Relaxed structures from a DFT study of one CO molecule in amorphous SiOCN with 11% H (modelled as Si40O40N18C10H14)

They can include metastable forms, forms that only their symmetry keeps from distorting, and reference structures, such as a clean host or a free molecule. Many lattices were held, and may come from another functional. Learned potentials proposed many of the starting structures, and made any amorphous part.

A cell of the film with one added CO (11 C, 14 H, 18 N, 41 O and 40 Si atoms), relaxed in r2SCAN+rVV10:
124
Lattice="11.2097 -0.1051 0.1623 -0.1026 11.5566 -0.0833 0.1609 -0.0828 11.475" pbc="T T T"
H 6.304 1.797 0.192
Si 4.442 4.301 0.16
Si 5.157 7.01 0.196
O 0.777 5.661 0.304
C 6.176 0.717 0.365
O 0.005 1.207 0.37
O 10.309 8.999 0.448
Si 3.511 9.26 0.486
Si 0.559 9.821 0.451
Si 8.23 7.157 0.622
N 1.892 8.766 0.667
C 6.699 6.115 0.756
Si 7.93 0.279 0.961
Si 4.376 0.551 0.957
H 0.337 3.636 1.098
O 4.514 8.151 1.137
C 0.884 6.316 1.229
O 8.817 1.625 1.328
O 3.93 10.589 1.335
H 1.761 8.33 1.582
Si 10.4 1.614 1.813
N 4.853 4.202 1.905
N 0.051 3.167 1.952
O 0.496 10.376 2.009
O 8.905 7.111 2.068
O 4.076 1.653 2.175
O 7.779 10.884 2.209
Si 6.153 5.302 2.304
N 7.618 4.582 2.857
Si 4.5 2.975 3.116
Si 8.755 5.879 3.103
N 10.475 0.669 3.228
O 10.14 5.134 3.262
Si 11.189 3.949 3.535
O 5.795 6.423 3.461
Si 10.872 10.644 3.506
O 6.881 8.853 3.571
Si 7.9 10.113 3.627
O 5.951 2.738 3.854
H 0.739 7.859 3.854
N 9.544 9.566 3.891
O 8.406 2.021 3.966
Si 7.449 3.326 4.023
O 1.152 4.984 3.977
Si 6.684 7.458 4.378
Si 9.856 1.562 4.523
H 2.385 2.94 4.548
C 8.427 6.814 4.595
O 10.775 2.889 4.7
C 3.42 3.252 4.747
O 0.569 10.863 4.749
C 0.277 7.658 4.832
Si 9.682 8.165 4.949
O 7.419 10.985 4.942
H 3.838 2.4 5.317
Si 0.611 5.872 5.288
N 7.895 4.006 5.524
H 0.791 8.323 5.542
Si 8.71 5.506 5.804
O 5.888 7.766 5.752
N 9.797 0.559 5.899
O 4.12 5.924 6.016
Si 3.194 4.585 6.193
N 10.372 5.208 6.213
Si 8.203 0.143 6.326
O 1.755 5.396 6.34
Si 11.192 11.392 6.315
O 9.178 8.615 6.451
O 7.416 1.535 6.665
Si 4.853 7.135 6.825
O 0.829 1.24 6.852
Si 7.787 3.097 6.971
O 7.949 6.082 7.082
O 0.068 10.377 7.336
O 4.119 8.385 7.561
O 8.246 10.761 7.556
H 3.215 11.271 7.588
O 3.356 3.796 7.651
Si 10.52 4.44 7.744
N 9.21 3.341 7.925
N 6.581 3.836 7.949
H 1.59 7.578 7.868
Si 8.631 9.196 7.856
O 0.578 3.607 7.984
O 5.511 6.31 8.035
Si 6.893 5.514 8.151
Si 0.631 2.011 8.29
O 7.193 8.676 8.463
N 3.161 10.821 8.494
C 1.653 8.265 8.719
O 10.571 5.671 8.839
Si 3.291 9.14 8.765
Si 0.304 9.521 8.759
O 4.803 2.053 9.005
Si 3.351 2.855 9.013
N 2.094 1.67 9.078
C 9.809 8.654 9.21
Si 6.186 2.836 9.284
O 7.537 1.888 9.45
N 10.441 1.501 9.48
Si 9.042 2.576 9.488
C 7.765 6.139 9.587
Si 9.551 6.685 9.578
H 1.51 7.659 9.626
Si 7.053 7.814 9.825
Si 2.51 0.17 9.851
O 5.527 7.656 10.245
C 0.782 10.724 10.218
O 3.767 9.345 10.344
Si 10.697 0.301 10.715
N 6.029 3.856 10.66
H 2.449 4.379 10.741
H 6.301 0.212 10.821
C 3.144 3.536 10.756
N 8.838 3.737 10.78
Si 7.445 4.837 10.884
Si 9.287 9.376 10.87
H 9.694 4.214 11.068
N 9.079 11.072 11.092
O 3.463 0.603 11.152
O 9.683 6.477 11.216
H 2.634 2.709 11.252
N 7.877 8.488 11.253
O 4.198 5.797 11.474

A cell of the film with one added CO (11 C, 14 H, 18 N, 41 O and 40 Si atoms), relaxed in r2SCAN+rVV10:
124
Lattice="11.2097 -0.1051 0.1623 -0.1026 11.5566 -0.0833 0.1609 -0.0828 11.475" pbc="T T T"
Si 4.439 4.371 0.147
C 6.137 0.575 0.194
Si 5.157 7.084 0.176
O 10.281 9.052 0.417
Si 0.533 9.85 0.433
O 11.093 1.212 0.527
Si 3.441 9.275 0.494
Si 8.238 7.226 0.592
N 1.826 8.733 0.615
C 6.701 6.19 0.735
Si 7.857 0.252 0.867
Si 4.406 0.539 0.901
O 4.485 8.199 1.131
H 11.045 3.758 1.174
O 8.626 1.657 1.253
O 3.818 10.629 1.329
H 1.649 8.144 1.431
Si 10.185 1.698 1.762
N 4.863 4.287 1.889
N 10.875 3.24 2.032
O 8.883 7.232 2.05
O 0.462 10.426 1.976
O 4.38 1.668 2.126
O 7.729 10.902 2.145
Si 6.16 5.387 2.288
C 2.045 2.276 2.357
O 1.807 1.243 2.776
N 7.647 4.689 2.834
Si 4.552 3.046 3.088
Si 8.746 6.011 3.095
N 10.354 0.729 3.16
O 10.169 5.355 3.32
Si 11.11 4.058 3.482
O 5.792 6.494 3.458
Si 10.826 10.726 3.454
O 6.839 8.934 3.562
Si 7.871 10.183 3.589
H 0.741 7.967 3.82
O 8.396 2.131 3.934
O 5.971 2.885 3.884
O 1.151 5.013 3.903
N 9.514 9.64 3.856
Si 7.469 3.449 4.011
Si 6.663 7.544 4.376
Si 9.834 1.639 4.485
H 2.434 2.994 4.632
O 10.783 2.951 4.635
C 8.402 6.918 4.593
O 0.524 10.962 4.698
C 3.473 3.317 4.762
C 0.274 7.727 4.786
Si 9.676 8.251 4.921
O 7.409 11.084 4.893
Si 0.614 5.926 5.215
H 3.933 2.494 5.341
N 7.911 4.107 5.514
H 0.788 8.371 5.518
Si 8.721 5.605 5.79
O 5.875 7.859 5.751
N 9.782 0.656 5.876
O 4.122 6.017 6.024
Si 3.213 4.666 6.177
N 10.383 5.286 6.183
Si 8.186 0.226 6.29
O 1.76 5.453 6.267
Si 11.279 -0.077 6.363
O 9.196 8.704 6.427
O 7.401 1.621 6.632
O 0.83 1.318 6.817
Si 4.855 7.224 6.832
Si 7.786 3.179 6.946
O 7.97 6.169 7.081
O 0.06 10.469 7.309
O 8.225 10.833 7.514
O 3.344 3.893 7.647
O 4.127 8.469 7.576
H 3.253 11.357 7.601
Si 10.524 4.513 7.711
H 1.586 7.683 7.816
Si 8.626 9.272 7.826
N 9.211 3.417 7.896
N 6.578 3.916 7.926
O 0.578 3.677 7.955
O 5.527 6.395 8.031
Si 6.905 5.59 8.135
Si 0.626 2.079 8.26
O 7.194 8.742 8.436
N 3.169 10.902 8.502
C 1.644 8.352 8.682
Si 0.298 9.606 8.73
O 10.572 5.734 8.817
Si 3.282 9.219 8.768
O 4.783 2.146 8.993
Si 3.33 2.948 9.005
N 2.084 1.748 9.065
C 9.811 8.719 9.174
Si 6.178 2.913 9.259
N 10.431 1.561 9.44
O 7.53 1.961 9.415
Si 9.037 2.643 9.453
C 7.767 6.205 9.579
Si 9.556 6.75 9.559
H 1.491 7.731 9.578
Si 2.501 0.251 9.847
Si 7.049 7.881 9.798
O 5.525 7.751 10.235
C 0.774 10.801 10.216
O 3.726 9.408 10.356
H 6.243 -0.025 10.697
Si 10.677 0.369 10.689
N 8.841 3.807 10.747
N 6.028 3.91 10.651
C 3.117 3.626 10.755
H 2.419 4.473 10.775
Si 9.284 9.43 10.823
Si 7.439 4.899 10.87
H 9.688 4.335 10.959
N 9.065 11.117 11.029
O 3.443 0.691 11.155
H 2.618 2.79 11.242
O 9.706 6.531 11.203
N 7.879 8.549 11.216
H 6.417 1.552 11.402
O 4.21 5.865 11.431

A cell of the film (10 C, 14 H, 18 N, 40 O and 40 Si atoms), relaxed in r2SCAN+rVV10:
122
Lattice="11.2097 -0.1051 0.1623 -0.1026 11.5566 -0.0833 0.1609 -0.0828 11.475" pbc="T T T"
Si 4.418 4.352 0.15
H 6.248 1.808 0.174
Si 5.141 7.061 0.181
C 6.141 0.727 0.361
O 10.265 9.05 0.448
Si 0.532 9.826 0.44
O 11.199 1.154 0.504
Si 3.441 9.267 0.482
Si 8.219 7.202 0.599
N 1.828 8.711 0.609
C 6.683 6.161 0.737
Si 7.912 0.322 0.945
Si 4.334 0.572 0.954
H 0.297 3.722 1.038
O 4.485 8.193 1.127
O 8.799 1.672 1.306
O 3.818 10.619 1.322
H 1.665 8.129 1.432
Si 10.387 1.675 1.781
N 0.029 3.245 1.895
N 4.84 4.246 1.892
O 0.499 10.408 1.99
O 8.858 7.19 2.058
O 4.06 1.689 2.168
O 7.776 10.93 2.194
Si 6.143 5.348 2.288
N 7.614 4.634 2.84
Si 4.488 3.017 3.101
Si 8.745 5.942 3.079
N 10.483 0.73 3.198
O 10.153 5.235 3.19
O 5.788 6.47 3.447
Si 11.179 4.032 3.478
Si 10.872 10.698 3.48
O 6.872 8.904 3.564
Si 7.895 10.16 3.612
O 5.942 2.785 3.835
O 8.397 2.07 3.941
O 1.143 5.059 3.936
H 0.764 7.956 3.885
N 9.541 9.62 3.875
Si 7.44 3.375 4.003
Si 6.675 7.505 4.365
Si 9.855 1.625 4.491
H 2.369 3.002 4.527
O 10.759 2.967 4.639
C 8.42 6.863 4.581
C 3.407 3.3 4.732
O 0.561 10.92 4.728
C 0.269 7.714 4.837
Si 9.674 8.218 4.935
O 7.415 11.036 4.924
H 3.811 2.441 5.302
Si 0.598 5.92 5.265
N 7.88 4.053 5.506
H 0.755 8.359 5.584
O 5.876 7.81 5.739
Si 8.697 5.553 5.786
N 9.792 0.626 5.872
O 4.102 5.976 6.013
Si 3.18 4.632 6.181
N 10.36 5.252 6.191
Si 8.199 0.198 6.304
O 1.737 5.431 6.316
Si 11.286 -0.108 6.377
O 9.165 8.662 6.435
O 7.399 1.581 6.647
O 0.82 1.294 6.835
Si 4.842 7.186 6.816
Si 7.769 3.144 6.953
O 7.94 6.125 7.069
O 0.049 10.435 7.319
O 8.247 10.813 7.533
O 3.333 3.849 7.643
O 4.115 8.437 7.555
H 3.244 11.33 7.589
Si 10.503 4.485 7.725
H 1.579 7.64 7.82
Si 8.62 9.246 7.839
N 9.191 3.387 7.908
N 6.562 3.882 7.934
O 0.558 3.653 7.974
O 5.504 6.361 8.024
Si 6.884 5.559 8.137
Si 0.611 2.055 8.276
O 7.181 8.726 8.443
N 3.15 10.871 8.488
C 1.637 8.315 8.681
Si 0.289 9.569 8.739
O 10.555 5.717 8.819
Si 3.273 9.188 8.754
O 4.768 2.114 9.004
Si 3.315 2.915 9.01
N 2.069 1.718 9.073
C 9.796 8.701 9.196
Si 6.16 2.884 9.269
O 7.509 1.932 9.435
N 10.417 1.54 9.459
Si 9.018 2.616 9.47
C 7.752 6.185 9.576
Si 9.541 6.729 9.57
H 1.493 7.698 9.581
Si 2.492 0.216 9.843
Si 7.035 7.861 9.803
O 5.51 7.712 10.232
C 0.766 10.758 10.209
O 3.723 9.385 10.342
N 6.002 3.903 10.645
Si 10.679 0.34 10.696
H 6.265 0.212 10.821
C 3.097 3.603 10.759
N 8.811 3.779 10.761
H 2.4 4.451 10.767
Si 7.42 4.881 10.868
Si 9.263 9.425 10.851
H 9.664 4.26 11.048
O 3.445 0.663 11.138
N 9.056 11.121 11.069
O 9.688 6.513 11.211
N 7.86 8.529 11.228
H 2.6 2.765 11.25
O 4.184 5.848 11.457

A cell of the film with one added CO (11 C, 14 H, 18 N, 41 O and 40 Si atoms), relaxed in r2SCAN+rVV10:
124
Lattice="11.5978 0.2171 0.1081 0.2184 11.4868 0.0479 0.108 0.0469 11.7764" pbc="T T T"
O 9.173 3.056 0.119
Si 4.699 10.043 0.147
Si 2.883 4.264 0.171
Si 7.197 6.719 0.241
N 6.406 10.638 0.158
O 1.506 5.128 0.378
Si 4.395 6.963 0.363
O 4.778 1.918 0.678
N 8.318 5.53 0.764
O 11.504 2.357 0.93
Si 6.089 2.784 1.066
O 5.855 6.908 1.162
O 3.054 7.163 1.202
O 7.147 1.564 1.374
Si 0.529 5.572 1.622
O 4.052 9.758 1.617
Si 7.111 11.44 1.588
O 3.198 3.735 1.675
O 11.715 7.373 1.767
N 10.839 4.679 2.018
O 8.608 10.891 2.062
Si 9.168 5.106 2.182
O 5.796 3.834 2.296
Si 11.367 3.07 2.431
O 8.385 3.797 2.779
Si 2.777 6.877 2.765
O 10.829 9.461 2.85
O 6.121 11.245 2.873
Si 0.364 8.1 3.005
O 1.23 2.795 3.054
Si 2.42 3.925 3.08
C 1.6 5.518 3.094
O 8.159 8.602 3.055
Si 9.246 9.833 3.117
O 9.239 6.319 3.248
N 2.099 8.436 3.213
Si 3.515 9.523 3.164
O 4.618 1.953 3.328
O 4.246 6.435 3.278
H 2.474 0.387 3.421
O 10.355 2.443 3.55
H 5.861 9.211 3.525
Si 5.073 3.453 3.717
Si 4.84 0.466 3.865
Si 8.224 7.288 4.033
C 3.375 11.168 3.958
Si 8.885 2.978 4.104
C 5.021 8.847 4.124
N 3.584 4.066 4.329
N 6.836 6.359 4.437
Si 5.235 7.063 4.407
H 7.992 0.653 4.47
O 11.637 7.439 4.505
Si 0.776 5.767 4.695
O 9.366 10.331 4.683
C 8.127 1.573 5.035
N 6.144 3.584 5.044
H 3.059 11.054 5.002
H 5.086 9.375 5.086
O 5.522 0.738 5.329
N 8.746 4.257 5.301
O 11.383 4.793 5.323
O 8.836 7.915 5.39
Si 7.167 4.948 5.515
Si 3.493 5.092 5.743
H 8.923 1.343 5.76
Si 6.483 2.001 5.794
O 1.975 5.71 5.82
N 4.525 6.483 5.861
Si 9.38 9.333 5.977
Si 10.072 4.616 6.276
H 11.794 8.712 6.406
O 9.764 6.058 6.88
O 6.486 8.123 6.919
O 3.985 4.183 7.005
C 10.875 8.842 6.979
O 8.315 9.925 7.082
Si 5.528 6.824 7.199
N 6.099 2.339 7.439
O 10.153 3.456 7.444
C 6.698 5.362 7.353
Si 5.468 3.959 7.696
Si 10.313 7.258 7.834
H 11.055 9.582 7.773
Si 7.533 8.809 7.985
O 4.726 7.308 8.553
N 11.457 6.366 8.794
C 8.741 7.63 8.772
Si 6.642 1.649 8.935
Si 9.494 3.208 8.939
Si 7.805 5.969 8.904
H 0.745 6.595 8.925
O 8.068 2.446 9.074
H 11.557 2.162 9.324
O 5.113 4.141 9.257
O 7.359 11.637 9.254
N 6.587 9.254 9.369
C 9.033 4.832 9.724
Si 5.589 7.925 9.826
H 9.762 10.616 9.754
O 5.342 1.704 9.908
N 10.7 2.31 9.854
H 2.743 3.108 9.95
Si 10.606 5.752 10.17
C 6.593 6.374 10.314
Si 7.371 10.451 10.384
Si 9.201 8.241 10.533
Si 5.597 4.865 10.609
C 9.236 10.088 10.554
C 1.473 8.443 10.663
N 3.002 2.889 10.913
O 11.332 4.579 11.032
O 10.353 7.155 11.02
Si 4.191 1.588 11.051
H 2.914 11.233 11.129
N 4.671 8.468 11.16
N 3.917 11.403 11.178
O 1.308 9.369 11.302
Si 10.837 3.044 11.407
Si 8.301 4.291 11.378
N 4.22 5.426 11.449
N 6.661 3.777 11.471
H 9.612 10.447 11.52
O 8.096 8.152 11.767

A cell of the film with one added CO (11 C, 14 H, 18 N, 41 O and 40 Si atoms), relaxed in r2SCAN+rVV10:
124
Lattice="11.5978 0.2171 0.1081 0.2184 11.4868 0.0479 0.108 0.0469 11.7764" pbc="T T T"
O 9.178 3.058 0.123
Si 4.702 10.038 0.149
Si 2.887 4.263 0.175
Si 7.2 6.719 0.245
N 6.409 10.638 0.162
O 1.51 5.127 0.382
Si 4.393 6.965 0.365
O 4.781 1.911 0.679
N 8.319 5.531 0.769
O 11.507 2.359 0.934
Si 6.092 2.782 1.067
O 5.856 6.907 1.163
O 3.056 7.163 1.206
O 7.151 1.563 1.374
Si 0.534 5.577 1.625
O 4.061 9.756 1.621
Si 7.115 11.439 1.592
O 3.203 3.733 1.678
O 11.719 7.377 1.772
N 10.844 4.682 2.02
O 8.614 10.892 2.064
Si 9.172 5.108 2.185
O 5.8 3.834 2.296
Si 11.371 3.073 2.434
O 8.39 3.798 2.782
Si 2.782 6.88 2.769
O 10.834 9.463 2.858
O 6.128 11.246 2.878
Si 0.369 8.102 3.009
O 1.234 2.796 3.057
Si 2.424 3.926 3.082
C 1.605 5.519 3.097
O 8.163 8.604 3.057
Si 9.25 9.835 3.12
N 2.104 8.438 3.22
Si 3.521 9.525 3.169
O 4.626 1.954 3.329
O 9.243 6.321 3.252
O 4.25 6.437 3.283
H 2.482 0.392 3.408
O 10.36 2.446 3.553
H 5.866 9.231 3.558
Si 5.078 3.454 3.718
Si 4.845 0.466 3.867
Si 8.228 7.291 4.035
C 3.378 11.174 3.952
Si 8.89 2.979 4.107
C 5.02 8.853 4.139
N 3.589 4.066 4.331
N 6.839 6.362 4.441
Si 5.239 7.068 4.412
H 7.993 0.656 4.469
O 11.642 7.44 4.51
Si 0.781 5.768 4.698
O 9.366 10.335 4.686
C 8.13 1.574 5.036
N 6.149 3.586 5.046
H 3.059 11.063 4.996
H 5.057 9.368 5.109
O 5.524 0.74 5.332
N 8.752 4.259 5.304
O 11.39 4.794 5.328
O 8.839 7.918 5.392
Si 7.171 4.949 5.517
Si 3.498 5.092 5.745
H 8.926 1.342 5.761
Si 6.486 2.002 5.796
O 1.981 5.713 5.824
N 4.53 6.483 5.866
Si 9.382 9.336 5.979
Si 10.076 4.619 6.279
H 11.793 8.713 6.401
O 9.769 6.062 6.882
O 6.493 8.122 6.924
O 3.989 4.183 7.007
C 10.877 8.846 6.979
O 8.318 9.927 7.087
Si 5.537 6.822 7.201
N 6.103 2.34 7.441
O 10.158 3.459 7.448
C 6.705 5.361 7.356
C 3.064 9.576 7.456
Si 5.473 3.96 7.698
Si 10.316 7.263 7.836
H 11.064 9.584 7.771
Si 7.537 8.81 7.989
O 2.346 9.534 8.336
O 4.733 7.303 8.558
N 11.458 6.371 8.799
C 8.747 7.631 8.777
Si 6.646 1.651 8.937
Si 9.499 3.209 8.942
Si 7.812 5.969 8.907
H 0.774 6.559 8.888
O 8.072 2.447 9.076
H 11.558 2.152 9.329
O 5.116 4.144 9.259
O 7.36 11.637 9.258
N 6.589 9.254 9.371
C 9.039 4.833 9.728
Si 5.598 7.922 9.833
H 9.764 10.617 9.758
O 5.344 1.709 9.907
N 10.703 2.309 9.858
H 2.751 3.11 9.952
Si 10.611 5.755 10.177
C 6.598 6.373 10.318
Si 7.373 10.452 10.388
Si 9.208 8.242 10.541
Si 5.6 4.865 10.612
C 9.237 10.09 10.558
N 3.006 2.887 10.915
O 11.339 4.578 11.033
O 10.356 7.155 11.027
H 2.933 11.207 11.045
Si 4.194 1.586 11.052
N 4.673 8.467 11.161
N 3.926 11.397 11.17
Si 10.841 3.046 11.41
Si 8.303 4.292 11.382
N 6.664 3.776 11.473
N 4.223 5.426 11.451
H 9.61 10.451 11.524
O 8.098 8.152 11.771

A cell of the film with one added CO (11 C, 14 H, 18 N, 41 O and 40 Si atoms), relaxed in r2SCAN+rVV10:
124
Lattice="11.5978 0.2171 0.1081 0.2184 11.4868 0.0479 0.108 0.0469 11.7764" pbc="T T T"
O 9.171 3.057 0.124
Si 4.697 10.04 0.144
Si 2.884 4.264 0.175
Si 7.196 6.718 0.243
N 6.405 10.635 0.161
O 1.506 5.127 0.381
Si 4.39 6.966 0.36
O 4.776 1.913 0.675
N 8.314 5.529 0.769
O 11.5 2.353 0.935
Si 6.088 2.779 1.063
O 5.852 6.908 1.16
O 3.053 7.163 1.204
O 7.147 1.561 1.37
Si 0.531 5.574 1.624
O 4.051 9.76 1.615
Si 7.11 11.438 1.591
O 3.206 3.741 1.679
O 11.715 7.374 1.773
N 10.841 4.679 2.018
O 8.609 10.89 2.066
Si 9.17 5.104 2.184
O 5.801 3.828 2.296
Si 11.369 3.07 2.434
O 8.389 3.795 2.783
Si 2.78 6.877 2.766
O 10.833 9.462 2.857
O 6.123 11.247 2.877
Si 0.367 8.1 3.009
O 1.235 2.795 3.052
Si 2.423 3.925 3.082
C 1.602 5.518 3.096
O 8.164 8.601 3.057
Si 9.249 9.834 3.12
N 2.103 8.435 3.218
Si 3.518 9.521 3.162
O 4.615 1.952 3.332
O 9.243 6.317 3.251
O 4.248 6.434 3.278
H 2.472 0.385 3.438
H 5.866 9.206 3.512
O 10.361 2.445 3.556
Si 5.076 3.451 3.716
Si 4.839 0.465 3.868
Si 8.229 7.288 4.035
C 3.378 11.162 3.961
Si 8.889 2.977 4.108
C 5.029 8.847 4.117
N 3.59 4.071 4.328
N 6.84 6.358 4.437
Si 5.241 7.064 4.404
H 7.993 0.652 4.472
O 11.64 7.438 4.51
Si 0.779 5.765 4.698
O 9.368 10.332 4.686
C 8.129 1.572 5.038
N 6.148 3.584 5.044
H 3.07 11.041 5.006
H 5.101 9.378 5.077
O 5.523 0.738 5.332
N 8.751 4.255 5.305
O 11.39 4.789 5.329
O 8.839 7.915 5.392
Si 7.171 4.947 5.516
Si 3.499 5.098 5.739
H 8.924 1.341 5.764
Si 6.484 2.001 5.795
O 1.98 5.709 5.823
N 4.531 6.488 5.86
Si 9.384 9.333 5.98
Si 10.076 4.615 6.28
H 11.798 8.712 6.408
C 2.313 1.671 6.866
O 9.769 6.06 6.879
O 6.495 8.124 6.921
O 3.99 4.188 7.003
C 10.879 8.841 6.982
O 8.322 9.925 7.088
Si 5.534 6.826 7.199
N 6.096 2.339 7.44
O 10.161 3.455 7.449
C 6.703 5.363 7.353
Si 5.473 3.962 7.697
Si 10.317 7.258 7.836
H 11.058 9.579 7.776
O 2.034 1.718 7.969
Si 7.539 8.808 7.989
O 4.73 7.308 8.551
N 11.456 6.362 8.799
C 8.748 7.628 8.776
Si 6.64 1.651 8.937
Si 9.497 3.205 8.942
Si 7.809 5.968 8.907
H 0.781 6.534 8.878
O 8.067 2.447 9.071
H 11.555 2.147 9.336
O 5.112 4.145 9.255
O 7.356 11.639 9.262
N 6.591 9.252 9.37
C 9.035 4.83 9.728
Si 5.592 7.924 9.827
H 9.762 10.615 9.759
O 5.335 1.71 9.903
N 10.697 2.303 9.86
H 2.688 3.082 9.972
Si 10.609 5.749 10.178
C 6.594 6.373 10.315
Si 7.371 10.451 10.388
Si 9.207 8.239 10.54
Si 5.595 4.865 10.609
C 9.235 10.087 10.558
N 2.995 2.885 10.925
Si 4.184 1.587 11.049
O 11.336 4.572 11.033
O 10.354 7.15 11.027
H 2.925 11.212 11.051
N 4.67 8.468 11.157
N 3.92 11.399 11.166
Si 10.835 3.04 11.411
Si 8.299 4.29 11.381
N 4.218 5.427 11.447
N 6.659 3.775 11.469
H 9.609 10.449 11.524
O 8.097 8.15 11.771

A cell of the film with one added CO (11 C, 14 H, 18 N, 41 O and 40 Si atoms), relaxed in r2SCAN+rVV10:
124
Lattice="11.5978 0.2171 0.1081 0.2184 11.4868 0.0479 0.108 0.0469 11.7764" pbc="T T T"
O 9.182 3.042 0.117
Si 4.706 10.022 0.148
Si 2.891 4.249 0.174
Si 7.203 6.704 0.241
N 6.413 10.623 0.159
O 1.514 5.112 0.38
Si 4.398 6.95 0.363
O 4.786 1.9 0.677
N 8.323 5.515 0.765
O 11.511 2.343 0.93
Si 6.097 2.768 1.065
O 5.86 6.892 1.161
O 3.059 7.147 1.204
O 7.155 1.549 1.372
Si 0.538 5.561 1.623
O 4.066 9.739 1.621
Si 7.118 11.425 1.588
O 3.21 3.723 1.678
O 11.722 7.361 1.77
N 10.847 4.667 2.017
O 8.616 10.876 2.061
Si 9.176 5.092 2.182
O 5.806 3.819 2.296
Si 11.374 3.057 2.43
O 8.394 3.782 2.778
Si 2.785 6.865 2.766
O 10.836 9.447 2.855
O 6.13 11.231 2.874
Si 0.371 8.086 3.008
O 1.239 2.781 3.051
Si 2.427 3.912 3.081
C 1.608 5.505 3.095
O 8.165 8.589 3.054
Si 9.252 9.82 3.118
O 9.244 6.305 3.249
N 2.107 8.423 3.216
Si 3.523 9.509 3.166
O 4.625 1.94 3.326
O 4.253 6.424 3.281
H 2.481 0.376 3.415
O 10.364 2.43 3.549
H 5.867 9.218 3.563
Si 5.081 3.439 3.716
Si 4.848 0.453 3.862
Si 8.23 7.275 4.033
C 3.381 11.157 3.953
Si 8.894 2.964 4.104
C 5.021 8.838 4.142
N 3.592 4.051 4.33
N 6.841 6.347 4.439
Si 5.241 7.052 4.412
H 8.001 0.639 4.474
O 11.645 7.425 4.508
Si 0.784 5.752 4.697
O 9.368 10.319 4.683
C 8.136 1.56 5.037
N 6.152 3.57 5.044
H 3.065 11.04 4.997
H 5.059 9.354 5.112
O 5.53 0.728 5.325
N 8.754 4.244 5.3
O 11.392 4.777 5.323
O 8.84 7.904 5.389
Si 7.174 4.934 5.515
Si 3.5 5.076 5.745
H 8.933 1.333 5.763
Si 6.491 1.988 5.794
O 1.982 5.693 5.824
N 4.532 6.466 5.864
Si 9.384 9.321 5.977
Si 10.078 4.604 6.275
H 11.799 8.704 6.405
O 9.771 6.049 6.873
O 6.492 8.108 6.923
O 3.992 4.164 7.006
C 10.88 8.831 6.978
O 8.319 9.911 7.083
Si 5.536 6.806 7.202
N 6.1 2.321 7.439
O 10.16 3.444 7.443
C 6.707 5.345 7.354
C 3.195 0.432 7.663
Si 5.475 3.944 7.697
Si 10.318 7.246 7.831
H 11.058 9.57 7.773
Si 7.539 8.795 7.987
O 2.531 1.269 8.054
O 4.734 7.284 8.557
N 11.459 6.351 8.792
C 8.75 7.615 8.773
Si 6.649 1.634 8.936
Si 9.502 3.193 8.938
Si 7.814 5.954 8.905
H 0.786 6.519 8.864
O 8.075 2.432 9.07
H 11.566 2.142 9.322
O 5.121 4.125 9.258
O 7.365 11.622 9.257
N 6.593 9.239 9.369
C 9.042 4.817 9.725
Si 5.597 7.908 9.828
H 9.768 10.602 9.756
O 5.344 1.688 9.905
N 10.709 2.295 9.852
H 2.721 3.076 9.962
Si 10.615 5.738 10.172
C 6.601 6.358 10.315
Si 7.377 10.435 10.386
Si 9.212 8.226 10.536
Si 5.604 4.85 10.61
C 9.242 10.073 10.555
N 3.006 2.871 10.921
O 11.344 4.563 11.03
O 10.361 7.138 11.022
Si 4.195 1.573 11.053
H 2.928 11.203 11.083
N 4.677 8.453 11.159
N 3.926 11.383 11.174
Si 10.847 3.029 11.404
Si 8.308 4.276 11.378
N 4.227 5.411 11.449
N 6.669 3.76 11.47
H 9.614 10.433 11.522
O 8.103 8.137 11.768
